Relaxed structures: Pm-3m RbHgF3(100) on Aea2 Si2CN4(100)

5 cells of RbHgF3(100) on 3 of Si2CN4(100), with [02-1] along [01-3]; the film is strained by +1.3% and −2.7% in the plane and +0.8% along its normal. The learned potential PET-MAD placed the film on the substrate, for up to three pairs of terminations. DFT then relaxed up to 6 Å on each side of the interface, with the rest of the substrate held and the rest of the film rigid, and the same atoms of each slab alone.

The interface (21 C, 75 F, 25 Hg, 84 N, 25 Rb and 42 Si atoms), relaxed in r2SCAN+rVV10:
272
Lattice="7.2527 6.9684 0 -7.2527 6.9684 0 0 0 53.76" pbc="T T F"
N -0.733 2.68 6.936
N -3.151 9.649 6.936
N 1.685 9.649 6.936
Si -2.223 2.332 7.43
N -4.987 5.424 7.423
N -0.152 5.425 7.423
N 4.683 5.424 7.423
C -5.122 6.603 7.392
C -0.287 6.603 7.392
C 4.548 6.603 7.392
N -5.366 7.804 7.362
N -0.531 7.804 7.362
N 4.304 7.804 7.362
Si -4.64 9.3 7.43
Si 0.195 9.3 7.43
Si -0.022 3.79 7.952
Si -2.439 10.758 7.952
Si 2.396 10.758 7.952
N -3.172 3.497 8.229
N 1.663 3.497 8.229
N -0.755 10.465 8.229
N -0.738 3.741 9.568
N -3.155 10.709 9.568
N 1.68 10.709 9.568
Si -2.417 4.102 9.687
Si 2.419 4.102 9.687
Si 0.001 11.07 9.687
N -2.688 5.763 9.87
N 2.147 5.763 9.87
N -0.27 12.732 9.87
C -2.635 6.93 10.169
C 2.201 6.93 10.169
C 7.036 6.93 10.169
N -0.228 1.131 10.456
N -2.646 8.1 10.456
N 2.189 8.1 10.456
Si 0.004 2.788 10.795
Si -2.413 9.756 10.795
Si 2.422 9.756 10.795
N -3.163 3.189 10.955
N 1.672 3.189 10.955
N -0.746 10.158 10.955
N -0.737 3.167 12.306
N -3.154 10.136 12.306
N 1.681 10.136 12.306
Si -2.412 2.816 12.46
Si 2.423 2.816 12.46
Si 0.005 9.784 12.46
N -5.109 8.164 12.845
N -0.274 8.164 12.845
N 4.561 8.164 12.845
C -5.077 6.968 12.986
C -0.242 6.968 12.986
C 4.593 6.968 12.986
N -5.109 5.772 13.127
N -0.274 5.772 13.127
N 4.561 5.772 13.127
Si 0.005 4.153 13.512
Si -2.412 11.121 13.512
Si 2.423 11.121 13.512
N -3.154 3.801 13.666
N 1.681 3.801 13.666
N -0.737 10.769 13.666
N -0.737 3.801 15.029
N -3.154 10.769 15.029
N 1.681 10.769 15.029
Si -2.412 4.153 15.184
Si 2.423 4.153 15.184
Si 0.005 11.121 15.184
N -2.692 5.772 15.568
N 2.144 5.772 15.568
N -0.274 12.741 15.568
C -2.66 6.968 15.71
C 2.175 6.968 15.71
C 7.01 6.968 15.71
N -0.274 1.196 15.851
N -2.692 8.164 15.851
N 2.144 8.164 15.851
Si 0.005 2.816 16.235
Si -2.412 9.784 16.235
Si 2.423 9.784 16.235
N -3.154 3.167 16.39
N 1.681 3.167 16.39
N -0.737 10.136 16.39
N -0.737 3.167 17.753
N -3.154 10.136 17.753
N 1.681 10.136 17.753
Si -2.412 2.816 17.907
Si 2.423 2.816 17.907
Si 0.005 9.784 17.907
N -5.109 8.164 18.292
N -0.274 8.164 18.292
N 4.561 8.164 18.292
C -5.077 6.968 18.433
C -0.242 6.968 18.433
C 4.593 6.968 18.433
N -5.109 5.772 18.574
N -0.274 5.772 18.574
N 4.561 5.772 18.574
Si 0.005 4.153 18.959
Si -2.412 11.121 18.959
Si 2.423 11.121 18.959
N -3.154 3.801 19.113
N 1.681 3.801 19.113
N -0.737 10.769 19.113
N -0.734 3.787 20.481
N -3.167 10.764 20.465
N 1.693 10.753 20.478
Si -2.414 4.129 20.642
Si 0.022 11.115 20.624
Si 2.405 4.112 20.65
N -0.225 12.745 20.971
N -2.693 5.744 21.087
N 2.093 5.714 21.107
C -2.646 6.947 21.143
C 2.178 6.916 21.12
N 2.199 8.118 21.131
C 6.992 6.958 21.175
N -2.661 8.149 21.201
N -0.361 1.172 21.381
Si 2.446 9.714 21.637
Si -2.406 9.763 21.636
Si -0.025 2.796 21.706
N -3.14 3.104 21.82
N 1.667 3.09 21.838
N -0.736 10.128 21.811
N -3.155 10.148 23.15
N -0.776 3.196 23.221
N 1.68 9.974 23.167
Si 2.472 2.668 23.32
N -0.198 7.889 23.347
Si 0.01 9.575 23.272
Si -2.452 2.854 23.399
N -4.811 7.934 23.509
N 5.117 5.804 23.666
C 4.855 6.986 23.734
C -5.117 6.811 23.796
C -0.096 6.789 23.823
N 4.55 8.158 23.806
N -5.453 5.676 24.09
Si -2.237 11.16 24.206
N -0.056 5.683 24.301
Si 0.11 4.007 24.433
Si 2.327 11.035 24.353
N -3.253 3.882 24.498
N -0.775 10.373 24.548
N 1.702 3.495 24.572
F 4.281 4.316 25.632
Hg -2.644 5.427 25.745
F 0.416 1.221 25.778
F 1.712 10.6 25.765
F -0.587 3.73 25.871
F 1.137 7.904 26.275
Hg -0.816 9.429 26.388
Hg 2.069 3.189 26.549
Hg 3.102 7.375 26.453
Hg 0.314 13.235 26.477
F -1.89 7.128 26.607
F 5.089 6.962 26.694
F -4.622 5.932 26.91
F 2.342 5.408 27.48
F -0.235 11.506 27.519
F -1.056 8.963 28.419
F 2.311 2.889 28.535
Rb -1.127 2.192 28.6
F -2.267 4.856 28.555
Rb 0.163 6.42 28.642
F 3.409 8.275 28.615
F -6.699 6.997 28.7
Rb 2.17 10.764 28.721
Rb -3.72 7.509 28.833
Rb 4.742 5.095 28.87
F 1.234 1.549 30.84
Hg 1.959 3.64 30.84
F -0.216 4.337 30.84
Hg -2.392 5.033 30.84
F -4.568 5.73 30.84
F 2.685 5.73 30.84
F -1.667 7.124 30.84
F 5.586 7.124 30.84
Hg 3.41 7.821 30.84
F 1.234 8.518 30.84
Hg -0.942 9.214 30.84
F -3.118 9.911 30.84
F 4.135 9.911 30.84
F -0.216 11.305 30.84
Hg 0.509 13.396 30.84
Rb -0.942 2.246 33.124
F 1.959 3.64 33.124
F -2.392 5.033 33.124
Rb 4.86 5.033 33.124
Rb 0.509 6.427 33.124
Rb -3.843 7.821 33.124
F 3.41 7.821 33.124
F -0.942 9.214 33.124
Rb 1.959 10.608 33.124
F 0.509 13.396 33.124
F 1.234 1.549 35.408
Hg 1.959 3.64 35.408
F -0.216 4.337 35.408
Hg -2.392 5.033 35.408
F -4.568 5.73 35.408
F 2.685 5.73 35.408
F -1.667 7.124 35.408
F 5.586 7.124 35.408
Hg 3.41 7.821 35.408
F 1.234 8.518 35.408
Hg -0.942 9.214 35.408
F -3.118 9.911 35.408
F 4.135 9.911 35.408
F -0.216 11.305 35.408
Hg 0.509 13.396 35.408
Rb -0.942 2.246 37.692
F 1.959 3.64 37.692
F -2.392 5.033 37.692
Rb 4.86 5.033 37.692
Rb 0.509 6.427 37.692
Rb -3.843 7.821 37.692
F 3.41 7.821 37.692
F -0.942 9.214 37.692
Rb 1.959 10.608 37.692
F 0.509 13.396 37.692
F 1.234 1.549 39.976
Hg 1.959 3.64 39.976
F -0.216 4.337 39.976
Hg -2.392 5.033 39.976
F -4.568 5.73 39.976
F 2.685 5.73 39.976
F -1.667 7.124 39.976
F 5.586 7.124 39.976
Hg 3.41 7.821 39.976
F 1.234 8.518 39.976
Hg -0.942 9.214 39.976
F -3.118 9.911 39.976
F 4.135 9.911 39.976
F -0.216 11.305 39.976
Hg 0.509 13.396 39.976
Rb -0.951 2.241 42.165
F 1.959 3.641 42.25
F -2.392 5.035 42.25
Rb 4.852 5.029 42.165
Rb 0.5 6.422 42.165
Rb -3.852 7.816 42.165
F 3.41 7.822 42.25
F -0.942 9.216 42.25
Rb 1.951 10.603 42.165
F 0.509 13.397 42.25
F 1.207 1.559 44.392
F -0.225 4.331 44.439
F -4.577 5.725 44.439
F 2.658 5.74 44.392
F -1.694 7.134 44.392
F 5.577 7.119 44.439
F 1.225 8.512 44.439
F -3.127 9.906 44.439
F 4.108 9.921 44.392
F -0.243 11.315 44.392
Hg 1.952 3.643 44.535
Hg -2.4 5.037 44.535
Hg 3.403 7.824 44.535
Hg -0.949 9.218 44.535
Hg 0.502 13.399 44.535
Rb -0.956 2.248 46.369
Rb 4.846 5.035 46.369
Rb 0.495 6.429 46.369
Rb -3.857 7.823 46.369
Rb 1.945 10.61 46.369
F 1.945 3.647 46.769
F -2.407 5.04 46.769
F 3.395 7.828 46.769
F -0.956 9.221 46.769
F 0.494 13.402 46.769

The strained slab of Pm-3m RbHgF3(100) alone (75 F, 25 Hg and 25 Rb atoms), relaxed in r2SCAN+rVV10:
125
Lattice="7.2527 6.9684 0 -7.2527 6.9684 0 0 0 33.6" pbc="T T F"
F 1.222 1.565 6.588
Hg 1.949 3.655 6.585
Hg -2.403 5.048 6.585
F 2.672 5.746 6.588
F -1.679 7.14 6.588
Hg 3.399 7.836 6.585
Hg -0.952 9.229 6.585
F 4.123 9.928 6.588
F -0.229 11.321 6.587
Hg 0.498 13.41 6.585
F -0.227 4.351 6.751
F -4.578 5.745 6.751
F 5.576 7.138 6.751
F 1.224 8.532 6.751
F -3.128 9.926 6.751
Rb -0.95 2.261 8.856
F 1.948 3.651 8.857
F -2.403 5.045 8.857
Rb 4.852 5.048 8.856
Rb 0.501 6.442 8.856
Rb -3.851 7.836 8.856
F 3.399 7.832 8.857
F -0.953 9.226 8.857
Rb 1.951 10.623 8.856
F 0.498 13.407 8.856
F 1.23 1.563 11.127
Hg 1.955 3.654 11.127
F -0.221 4.351 11.127
Hg -2.397 5.047 11.127
F -4.573 5.744 11.127
F 2.68 5.744 11.127
F -1.671 7.138 11.127
F 5.581 7.138 11.127
Hg 3.405 7.835 11.127
F 1.23 8.532 11.127
Hg -0.946 9.229 11.127
F -3.122 9.925 11.127
F 4.131 9.925 11.127
F -0.221 11.319 11.127
Hg 0.504 13.41 11.127
Rb -0.946 2.26 13.411
F 1.955 3.654 13.411
F -2.397 5.047 13.411
Rb 4.856 5.048 13.411
Rb 0.504 6.441 13.411
Rb -3.847 7.835 13.411
F 3.405 7.835 13.411
F -0.946 9.229 13.411
Rb 1.955 10.622 13.411
F 0.504 13.41 13.411
F 1.23 1.563 15.695
Hg 1.955 3.654 15.695
F -0.221 4.351 15.695
Hg -2.397 5.047 15.695
F -4.573 5.744 15.695
F 2.68 5.744 15.695
F -1.671 7.138 15.695
F 5.581 7.138 15.695
Hg 3.405 7.835 15.695
F 1.23 8.532 15.695
Hg -0.946 9.229 15.695
F -3.122 9.925 15.695
F 4.131 9.925 15.695
F -0.221 11.319 15.695
Hg 0.504 13.41 15.695
Rb -0.946 2.26 17.979
F 1.955 3.654 17.979
F -2.397 5.047 17.979
Rb 4.856 5.048 17.979
Rb 0.504 6.441 17.979
Rb -3.847 7.835 17.979
F 3.405 7.835 17.979
F -0.946 9.229 17.979
Rb 1.955 10.622 17.979
F 0.504 13.41 17.979
F 1.23 1.563 20.263
Hg 1.955 3.654 20.263
F -0.221 4.351 20.263
Hg -2.397 5.047 20.263
F -4.573 5.744 20.263
F 2.68 5.744 20.263
F -1.671 7.138 20.263
F 5.581 7.138 20.263
Hg 3.405 7.835 20.263
F 1.23 8.532 20.263
Hg -0.946 9.229 20.263
F -3.122 9.925 20.263
F 4.131 9.925 20.263
F -0.221 11.319 20.263
Hg 0.504 13.41 20.263
Rb -0.955 2.255 22.452
F 1.955 3.655 22.537
F -2.397 5.049 22.537
Rb 4.847 5.043 22.452
Rb 0.495 6.436 22.452
Rb -3.856 7.83 22.452
F 3.405 7.836 22.537
F -0.946 9.23 22.537
Rb 1.946 10.617 22.452
F 0.504 13.411 22.537
F 1.203 1.573 24.679
F -0.23 4.346 24.726
F -4.581 5.739 24.726
F 2.653 5.755 24.679
F -1.698 7.148 24.679
F 5.572 7.133 24.726
F 1.221 8.527 24.726
F -3.131 9.92 24.726
F 4.104 9.936 24.679
F -0.248 11.329 24.679
Hg 1.948 3.657 24.821
Hg -2.404 5.051 24.821
Hg 3.398 7.838 24.821
Hg -0.954 9.232 24.821
Hg 0.497 13.413 24.821
Rb -0.96 2.262 26.656
Rb 4.842 5.049 26.656
Rb 0.49 6.443 26.656
Rb -3.861 7.837 26.656
Rb 1.941 10.624 26.656
F 1.94 3.661 27.056
F -2.412 5.054 27.056
F 3.391 7.842 27.056
F -0.961 9.236 27.056
F 0.49 13.416 27.056

The interface (21 C, 75 F, 25 Hg, 84 N, 25 Rb and 42 Si atoms), relaxed in r2SCAN+rVV10:
272
Lattice="7.2527 6.9684 0 -7.2527 6.9684 0 0 0 53.76" pbc="T T F"
N -0.733 2.68 6.849
N -3.151 9.649 6.849
N 1.685 9.649 6.849
Si -2.223 2.332 7.343
N -4.987 5.424 7.336
N -0.152 5.425 7.336
N 4.683 5.424 7.336
C -5.122 6.603 7.305
C -0.287 6.603 7.305
C 4.548 6.603 7.305
N -5.366 7.804 7.275
N -0.531 7.804 7.275
N 4.304 7.804 7.275
Si -4.64 9.3 7.343
Si 0.195 9.3 7.343
Si -0.022 3.79 7.865
Si -2.439 10.758 7.865
Si 2.396 10.758 7.865
N -3.172 3.497 8.141
N 1.663 3.497 8.141
N -0.755 10.465 8.141
N -0.738 3.741 9.481
N -3.155 10.709 9.481
N 1.68 10.709 9.481
Si -2.417 4.102 9.6
Si 2.419 4.102 9.6
Si 0.001 11.07 9.6
N -2.688 5.763 9.783
N 2.147 5.763 9.783
N -0.27 12.732 9.783
C -2.635 6.93 10.082
C 2.201 6.93 10.082
C 7.036 6.93 10.082
N -0.228 1.131 10.369
N -2.646 8.1 10.369
N 2.189 8.1 10.369
Si 0.004 2.788 10.708
Si -2.413 9.756 10.708
Si 2.422 9.756 10.708
N -3.163 3.189 10.868
N 1.672 3.189 10.868
N -0.746 10.158 10.868
N -0.737 3.167 12.219
N -3.154 10.136 12.219
N 1.681 10.136 12.219
Si -2.412 2.816 12.373
Si 2.423 2.816 12.373
Si 0.005 9.784 12.373
N -5.109 8.164 12.758
N -0.274 8.164 12.758
N 4.561 8.164 12.758
C -5.077 6.968 12.899
C -0.242 6.968 12.899
C 4.593 6.968 12.899
N -5.109 5.772 13.04
N -0.274 5.772 13.04
N 4.561 5.772 13.04
Si 0.005 4.153 13.425
Si -2.412 11.121 13.425
Si 2.423 11.121 13.425
N -3.154 3.801 13.579
N 1.681 3.801 13.579
N -0.737 10.769 13.579
N -0.737 3.801 14.942
N -3.154 10.769 14.942
N 1.681 10.769 14.942
Si -2.412 4.153 15.097
Si 2.423 4.153 15.097
Si 0.005 11.121 15.097
N -2.692 5.772 15.481
N 2.144 5.772 15.481
N -0.274 12.741 15.481
C -2.66 6.968 15.622
C 2.175 6.968 15.622
C 7.01 6.968 15.622
N -0.274 1.196 15.764
N -2.692 8.164 15.764
N 2.144 8.164 15.764
Si 0.005 2.816 16.148
Si -2.412 9.784 16.148
Si 2.423 9.784 16.148
N -3.154 3.167 16.302
N 1.681 3.167 16.302
N -0.737 10.136 16.302
N -0.737 3.167 17.666
N -3.154 10.136 17.666
N 1.681 10.136 17.666
Si -2.412 2.816 17.82
Si 2.423 2.816 17.82
Si 0.005 9.784 17.82
N -5.109 8.164 18.205
N -0.274 8.164 18.205
N 4.561 8.164 18.205
C -5.077 6.968 18.346
C -0.242 6.968 18.346
C 4.593 6.968 18.346
N -5.109 5.772 18.487
N -0.274 5.772 18.487
N 4.561 5.772 18.487
Si 0.005 4.153 18.871
Si -2.412 11.121 18.871
Si 2.423 11.121 18.871
N -3.154 3.801 19.026
N 1.681 3.801 19.026
N -0.737 10.769 19.026
N -0.737 3.778 20.389
N -3.159 10.759 20.383
N 1.685 10.772 20.397
Si -2.409 4.168 20.541
Si 2.421 4.163 20.543
Si 0.011 11.156 20.532
N -2.635 5.815 20.898
N 2.154 5.802 20.893
N -0.252 12.806 20.86
C -2.64 6.998 21.13
C 2.187 6.986 21.11
C 7.018 7.005 21.158
N 2.16 8.168 21.341
N -2.701 8.177 21.382
N -0.274 1.202 21.479
Si -2.408 9.834 21.634
Si 2.424 9.813 21.641
Si 0.004 2.873 21.666
N -0.724 10.167 21.728
N -3.147 3.195 21.758
N 1.687 3.205 21.772
N -0.75 3.389 23.148
N -3.146 10.335 23.12
N 1.685 10.225 23.159
Si 2.434 3.028 23.343
Si -0.017 9.992 23.311
Si -2.441 3.091 23.351
N -5.225 5.948 23.655
C -5.017 7.137 23.674
N -0.293 8.323 23.726
N -4.893 8.328 23.787
C -0.174 7.15 23.945
C 4.597 7.21 23.908
N 4.677 8.418 23.936
N 4.451 6.01 23.965
Si -2.313 11.352 24.228
Si 2.481 11.362 24.184
Si 0.109 4.292 24.333
N -0.155 5.981 24.287
N -3.166 4.124 24.436
N -0.703 11.055 24.383
N 1.68 3.884 24.543
F -2.948 11.034 25.722
F 1.838 11.336 25.71
F -0.654 3.92 25.772
Rb 0.327 1.043 26.003
Rb -2.308 6.621 26.123
Rb 2.385 5.928 26.368
F 5.066 6.953 26.674
F 1.149 8.463 26.705
Rb 3.766 9.455 26.795
Rb -0.48 10.845 27.1
F -4.528 7.586 27.582
F -0.013 6.05 27.982
F -2.847 4.803 28.445
F -1.698 8.533 28.398
F 1.86 3.717 28.519
Hg -0.51 4.089 28.455
Hg -3.586 9.543 28.498
F -1.171 2.113 28.638
Hg -4.897 5.568 28.55
F 0.268 13.194 28.591
Hg 5.186 6.75 28.746
Hg 0.801 8.196 28.733
F 1.662 10.43 29.089
F 3.007 7.47 29.235
F -2.463 11.473 29.179
F -0.52 4.176 30.804
F -4.773 5.768 30.843
F 5.567 6.962 30.847
F 0.378 8.13 30.794
F -3.764 9.297 30.827
Rb 3.895 9.707 30.89
Rb 0.858 1.284 30.983
Rb 2.368 5.273 30.955
Rb -2.108 6.828 31.015
Rb -0.444 11.081 31.051
F -1.289 1.958 33.098
F 1.612 3.351 33.098
Hg -0.564 4.048 33.098
F -2.74 4.745 33.098
F 4.513 4.745 33.098
Hg -4.915 5.442 33.098
F 0.162 6.139 33.098
Hg 5.239 6.835 33.098
F -4.19 7.532 33.098
F 3.063 7.532 33.098
Hg 0.887 8.229 33.098
F -1.289 8.926 33.098
Hg -3.465 9.623 33.098
F 1.612 10.32 33.098
F 0.162 13.107 33.098
Rb 0.887 1.261 35.382
F -0.564 4.048 35.382
F -4.915 5.442 35.382
Rb 2.337 5.442 35.382
Rb -2.014 6.835 35.382
F 5.239 6.835 35.382
F 0.887 8.229 35.382
F -3.465 9.623 35.382
Rb 3.788 9.623 35.382
Rb -0.564 11.017 35.382
F -1.289 1.958 37.666
F 1.612 3.351 37.666
Hg -0.564 4.048 37.666
F -2.74 4.745 37.666
F 4.513 4.745 37.666
Hg -4.915 5.442 37.666
F 0.162 6.139 37.666
Hg 5.239 6.835 37.666
F -4.19 7.532 37.666
F 3.063 7.532 37.666
Hg 0.887 8.229 37.666
F -1.289 8.926 37.666
Hg -3.465 9.623 37.666
F 1.612 10.32 37.666
F 0.162 13.107 37.666
Rb 0.887 1.261 39.95
F -0.564 4.048 39.95
F -4.915 5.442 39.95
Rb 2.337 5.442 39.95
Rb -2.014 6.835 39.95
F 5.239 6.835 39.95
F 0.887 8.229 39.95
F -3.465 9.623 39.95
Rb 3.788 9.623 39.95
Rb -0.564 11.017 39.95
F -1.289 1.958 42.234
F 1.612 3.351 42.234
Hg -0.564 4.048 42.234
F -2.74 4.745 42.234
F 4.513 4.745 42.234
Hg -4.915 5.442 42.234
F 0.162 6.139 42.234
Hg 5.239 6.835 42.234
F -4.19 7.532 42.234
F 3.063 7.532 42.234
Hg 0.887 8.229 42.234
F -1.289 8.926 42.234
Hg -3.465 9.623 42.234
F 1.612 10.32 42.234
F 0.162 13.107 42.234
F -0.569 4.045 44.501
F -4.921 5.438 44.501
F 5.233 6.832 44.501
F 0.881 8.226 44.501
F -3.47 9.619 44.501
Rb 0.88 1.259 44.565
Rb 2.33 5.44 44.565
Rb -2.021 6.834 44.565
Rb 3.781 9.621 44.565
Rb -0.571 11.015 44.565
F 1.604 3.351 46.663
F -2.748 4.745 46.663
F 3.054 7.532 46.663
F -1.297 8.926 46.663
F 0.153 13.107 46.663
F -1.3 1.959 46.811
Hg -0.573 4.05 46.807
F 4.502 4.746 46.811
Hg -4.925 5.444 46.807
F 0.15 6.14 46.811
Hg 5.229 6.838 46.807
F -4.202 7.533 46.811
Hg 0.877 8.231 46.807
Hg -3.474 9.625 46.807
F 1.601 10.321 46.811

The strained slab of Pm-3m RbHgF3(100) alone (75 F, 25 Hg and 25 Rb atoms), relaxed in r2SCAN+rVV10:
125
Lattice="7.2527 6.9684 0 -7.2527 6.9684 0 0 0 33.6" pbc="T T F"
F -4.575 5.656 6.578
F -0.33 4.649 6.732
F 4.864 6.403 6.683
F 1.002 8.007 6.674
F -3.494 9.749 6.652
Rb 1.262 1.26 6.907
Rb 3.504 9.569 6.903
Rb 2.301 5.457 7.019
Rb -1.972 6.832 7.001
Rb -0.852 11.079 6.997
F -1.225 1.965 7.91
F 1.309 10.404 8.604
Hg -0.618 3.996 8.817
Hg -4.905 5.422 8.776
Hg 5.268 6.969 8.797
F 0.225 13.287 8.776
Hg 0.853 8.163 8.865
F -1.311 8.932 8.889
Hg -3.459 9.705 8.869
F 1.584 3.3 8.979
F -2.875 4.372 9.007
F -3.987 7.479 8.984
F 3.085 7.635 9.098
F 4.582 4.813 9.332
F 0.054 6.123 9.473
F 5.459 7.149 11.042
F -0.684 3.682 11.051
F -5.021 5.398 11.058
Rb 2.333 5.423 11.148
F 0.948 8.529 11.088
F -3.579 9.508 11.104
Rb -0.49 11.073 11.111
Rb 0.946 1.241 11.171
Rb -2.105 6.868 11.165
Rb 3.753 9.622 11.235
F -1.289 1.966 13.336
F 1.612 3.36 13.336
Hg -0.564 4.056 13.336
F -2.74 4.753 13.336
F 4.513 4.753 13.336
Hg -4.916 5.45 13.336
F 0.161 6.147 13.336
Hg 5.238 6.844 13.336
F -4.19 7.541 13.336
F 3.062 7.541 13.336
Hg 0.887 8.238 13.336
F -1.289 8.934 13.336
Hg -3.465 9.631 13.336
F 1.612 10.328 13.336
F 0.161 13.115 13.336
Rb 0.887 1.269 15.62
F -0.564 4.056 15.62
F -4.916 5.45 15.62
Rb 2.337 5.45 15.62
Rb -2.014 6.844 15.62
F 5.238 6.844 15.62
F 0.887 8.238 15.62
F -3.465 9.631 15.62
Rb 3.788 9.631 15.62
Rb -0.564 11.025 15.62
F -1.289 1.966 17.904
F 1.612 3.36 17.904
Hg -0.564 4.056 17.904
F -2.74 4.753 17.904
F 4.513 4.753 17.904
Hg -4.916 5.45 17.904
F 0.161 6.147 17.904
Hg 5.238 6.844 17.904
F -4.19 7.541 17.904
F 3.062 7.541 17.904
Hg 0.887 8.238 17.904
F -1.289 8.934 17.904
Hg -3.465 9.631 17.904
F 1.612 10.328 17.904
F 0.161 13.115 17.904
Rb 0.887 1.269 20.188
F -0.564 4.056 20.188
F -4.916 5.45 20.188
Rb 2.337 5.45 20.188
Rb -2.014 6.844 20.188
F 5.238 6.844 20.188
F 0.887 8.238 20.188
F -3.465 9.631 20.188
Rb 3.788 9.631 20.188
Rb -0.564 11.025 20.188
F -1.289 1.966 22.472
F 1.612 3.36 22.472
Hg -0.564 4.056 22.472
F -2.74 4.753 22.472
F 4.513 4.753 22.472
Hg -4.916 5.45 22.472
F 0.161 6.147 22.472
Hg 5.238 6.844 22.472
F -4.19 7.541 22.472
F 3.062 7.541 22.472
Hg 0.887 8.238 22.472
F -1.289 8.934 22.472
Hg -3.465 9.631 22.472
F 1.612 10.328 22.472
F 0.161 13.115 22.472
F -0.57 4.053 24.739
F -4.921 5.447 24.739
F 5.232 6.84 24.739
F 0.881 8.234 24.739
F -3.471 9.628 24.739
Rb 0.88 1.267 24.802
Rb 2.33 5.448 24.802
Rb -2.022 6.842 24.802
Rb 3.781 9.629 24.802
Rb -0.571 11.023 24.802
F 1.603 3.359 26.901
F -2.748 4.753 26.901
F 3.054 7.54 26.901
F -1.298 8.934 26.901
F 0.153 13.115 26.901
F -1.301 1.967 27.049
Hg -0.574 4.059 27.045
F 4.501 4.754 27.049
Hg -4.925 5.452 27.045
F 0.15 6.148 27.049
Hg 5.228 6.846 27.045
F -4.202 7.542 27.049
Hg 0.877 8.24 27.045
Hg -3.475 9.633 27.045
F 1.6 10.329 27.049
